Relaxed crystal structures

InSBr (P21/m), relaxed in r2SCAN+rVV10:
{"group": "P2_1/m", "cell": {"a": 6.617, "b": 3.888, "c": 6.474, "beta": 108.55}, "sites": [["In", "2e", 0.2017, 0.25, -0.0396], ["S", "2e", 1.0104, 0.25, 0.249], ["Br", "2e", 0.4967, 0.75, 0.2434]]}

InTiSBr5 (P2/m), relaxed in r2SCAN+rVV10:
{"group": "P2/m", "cell": {"a": 6.527, "b": 11.4, "c": 6.529, "beta": 107.94}, "sites": [["Ti", "2i", 0, 0.1384, 0], ["In", "2j", 0.5, 0.3317, 0], ["S", "2m", 0.2017, 0, 0.2222], ["Br", "2n", 0.7329, 0.5, 0.2542], ["Br", "4o", 0.2404, 0.3108, 0.2393], ["Br", "4o", 0.2396, 0.1642, 0.7576]]}

InTiSBr5 (P21), relaxed in r2SCAN+rVV10:
{"group": "P2_1", "cell": {"a": 6.533, "b": 11.305, "c": 6.562, "beta": 109.11}, "sites": [["Ti", "2a", 0.7745, 0.1515, 0.0219], ["In", "2a", 0.7459, 0.844, 0.0199], ["S", "2a", 0.9663, 0.0136, 0.2327], ["Br", "2a", 0.5153, 0.015, 0.7456], ["Br", "2a", 1.0007, 0.3222, 0.2382], ["Br", "2a", 0.5206, 0.3276, 0.7578], ["Br", "2a", -0.0112, 0.1712, 0.7561], ["Br", "2a", 0.5143, 0.1765, 0.234]]}

InTiSeBr5 (P2/m), relaxed in r2SCAN+rVV10:
{"group": "P2/m", "cell": {"a": 6.547, "b": 11.499, "c": 6.561, "beta": 108.3}, "sites": [["Ti", "2i", 0, 0.1431, 0], ["In", "2j", 0.5, 0.3331, 0], ["Se", "2m", 0.2163, 0, 0.238], ["Br", "2n", 0.7331, 0.5, 0.2544], ["Br", "4o", 0.2408, 0.3136, 0.2379], ["Br", "4o", 0.2389, 0.1675, 0.7585]]}

InTiSeBr5 (Pc), relaxed in r2SCAN+rVV10:
{"group": "Pc", "cell": {"a": 6.606, "b": 11.399, "c": 6.505, "beta": 108.81}, "sites": [["Ti", "2a", 0.016, 0.9328, 0.005], ["In", "2a", -0.0151, 0.5888, 0.0077], ["Se", "2a", 0.2316, 0.071, 0.2693], ["Br", "2a", 0.7594, 0.9272, 0.2601], ["Br", "2a", 0.231, 0.7615, 0.24], ["Br", "2a", 0.7484, 0.7654, 0.7882], ["Br", "2a", 0.2337, 0.4205, 0.2554], ["Br", "2a", 0.7376, 0.5792, 0.262]]}

InTiSeBr5 (P2), relaxed in r2SCAN+rVV10:
{"group": "P2", "cell": {"a": 6.494, "b": 11.421, "c": 6.583, "beta": 108.86}, "sites": [["Ti", "1a", 0, 0.183, 0], ["Ti", "1c", 0.5, 0.3184, 0], ["In", "1a", 0, 0.8348, 0], ["In", "1c", 0.5, 0.6567, 0], ["Se", "2e", 0.2597, 0.3151, 0.2265], ["Br", "2e", 0.2444, 0.1687, 0.7608], ["Br", "2e", 0.2283, 0.0066, 0.2416], ["Br", "2e", 0.7267, 0.4812, 0.2479], ["Br", "2e", 0.2458, 0.6633, 0.2454], ["Br", "2e", 0.2523, 0.8223, 0.7488]]}

CuIn2Se3Br (Cm), relaxed in r2SCAN:
{"group": "Cm", "cell": {"a": 8.189, "b": 8.228, "c": 5.825, "beta": 91.41}, "sites": [["Cu", "2a", 0.5, 0, 0], ["In", "4b", 0.2044, 0.2694, 0.5797], ["Br", "2a", 0.2146, 0, 0.311], ["Se", "2a", 0.72, 0, 0.2796], ["Se", "4b", -0.0386, 0.2368, 0.8489]]}

InTiSBr5 (P-1), relaxed in r2SCAN+rVV10:
{"group": "P-1", "cell": {"a": 6.483, "b": 11.378, "c": 6.55, "alpha": 90.12, "beta": 108.9, "gamma": 90}, "sites": [["Ti", "2i", 0.2174, 0.0666, 0.0077], ["In", "2i", 0.2522, 0.4106, 0.0022], ["S", "2i", 0.0031, 0.0667, 0.2206], ["Br", "2i", 0.5065, 0.9297, 0.234], ["Br", "2i", 0.4731, 0.236, 0.2434], ["Br", "2i", 0.0217, 0.2351, 0.7532], ["Br", "2i", 0.9942, 0.4203, 0.2475], ["Br", "2i", 0.4976, 0.5805, 0.2505]]}

InTiSBr5 (P-1), relaxed in r2SCAN+rVV10:
{"group": "P-1", "cell": {"a": 6.478, "b": 11.372, "c": 7.253, "alpha": 121.55, "beta": 90.45, "gamma": 89.92}, "sites": [["Ti", "2i", 0.2147, 0.0697, 0.0086], ["In", "2i", 0.2511, 0.4117, 0.0008], ["S", "2i", 0.9326, 0.14, 0.2218], ["Br", "2i", 0.431, 0.007, 0.2344], ["Br", "2i", 0.3985, 0.3165, 0.2397], ["Br", "2i", 0.0971, 0.1545, 0.7549], ["Br", "2i", 0.9184, 0.5069, 0.2539], ["Br", "2i", 0.4161, 0.6642, 0.2523]]}

InTiSBr5 (Pc), relaxed in r2SCAN+rVV10:
{"group": "Pc", "cell": {"a": 6.547, "b": 11.384, "c": 6.422, "beta": 108.44}, "sites": [["Ti", "2a", 0.018, 0.9356, 0.005], ["In", "2a", 0.9854, 0.5906, 0.0016], ["S", "2a", 0.2142, 0.0641, 0.2669], ["Br", "2a", 0.7551, 0.9257, 0.2598], ["Br", "2a", 0.2346, 0.7634, 0.2354], ["Br", "2a", 0.7483, 0.7678, 0.7835], ["Br", "2a", 0.2357, 0.4198, 0.2465], ["Br", "2a", 0.7369, 0.5797, 0.2593]]}
